Relaxed structures: Al0.25Ga0.75As0.375P0.625/GaAs on GaAs(001)

Each layer is strained to the substrate's lattice, and an alloy is one quasirandom cell.

A superlattice of the two layers (Al5As35Ga43P13), relaxed in r2SCAN:
96
Lattice="7.9917 0 0 0 7.9917 0 0 0 33.1535" pbc="T T T"
Ga 0.001 0.006 0.621
Ga 3.995 7.989 0.602
Ga -0.001 3.987 0.694
Ga 3.996 3.996 0.685
As 2.007 0.009 2.013
As 5.985 0.008 2.01
P 2.005 3.987 2.012
P 5.987 3.986 2.012
Al 2.036 2.045 3.387
Ga 5.951 2.045 3.389
Ga 1.998 5.946 3.351
Ga 5.992 5.946 3.351
P 3.994 2.014 4.74
As 0.001 2.01 4.759
As 3.996 5.982 4.754
As 7.99 5.981 4.762
Ga 3.997 0.053 6.1
Ga 3.997 3.946 6.12
Al 7.991 0.002 6.151
Al 7.991 3.993 6.17
P 2.014 0.014 7.445
P 5.977 0.014 7.443
P 2.014 3.982 7.448
P 5.977 3.983 7.445
Ga 2.052 5.989 8.737
Ga 5.937 5.989 8.736
Al 2.007 2.004 8.776
Ga 5.986 2.004 8.78
P 0.001 2.013 10.081
P 3.997 2.01 10.09
P 3.996 5.982 10.094
As 7.989 5.983 10.089
Ga 3.997 0.001 11.371
Ga 0 0.055 11.411
Ga 3.999 3.993 11.433
Ga 7.99 3.945 11.472
As 2.013 0.016 12.792
As 5.98 0.014 12.789
P 2.013 3.979 12.775
P 5.98 3.98 12.776
Ga 2 5.941 14.11
Ga 5.992 5.941 14.113
Al 2.053 2.05 14.164
Ga 5.939 2.049 14.164
As 0 2.016 15.512
P 3.996 2.02 15.533
As 0 5.975 15.517
As 3.996 5.975 15.52
Ga 3.997 0.045 16.87
Ga 7.989 0.004 16.904
Ga 3.998 3.954 16.911
Ga 7.99 3.991 16.939
As 2.006 0.009 18.299
As 5.985 0.007 18.302
As 2.005 3.988 18.327
As 5.987 3.989 18.329
Ga 1.998 1.993 19.732
Ga 5.993 1.993 19.732
Ga 2.008 6 19.712
Ga 5.983 6 19.715
As 0 1.994 21.135
As 3.996 1.993 21.139
As 0 5.998 21.114
As 3.995 5.998 21.134
Ga 0 4 22.531
Ga 3.996 3.996 22.54
Ga 0 7.987 22.537
Ga 3.996 7.99 22.547
As 1.996 3.997 23.946
As 5.996 3.997 23.945
As 1.996 7.989 23.947
As 5.996 7.989 23.947
Ga 1.997 1.996 25.352
Ga 5.995 1.996 25.352
Ga 1.998 5.995 25.355
Ga 5.995 5.995 25.355
As 0 1.993 26.761
As 3.996 1.993 26.762
As 0 5.997 26.762
As 3.996 5.998 26.761
Ga 0 -0.001 28.178
Ga 0 3.995 28.159
Ga 3.996 3.997 28.161
Ga 3.996 7.99 28.181
As 1.996 3.997 29.565
As 5.996 3.996 29.564
As 1.997 7.989 29.592
As 5.995 7.99 29.591
Ga 1.998 2.01 30.983
Ga 5.994 2.01 30.984
Ga 1.994 5.98 30.992
Ga 5.998 5.98 30.989
As 0 2.015 32.392
As 3.996 2.017 32.389
As 3.997 5.972 32.391
As 7.99 5.974 32.409
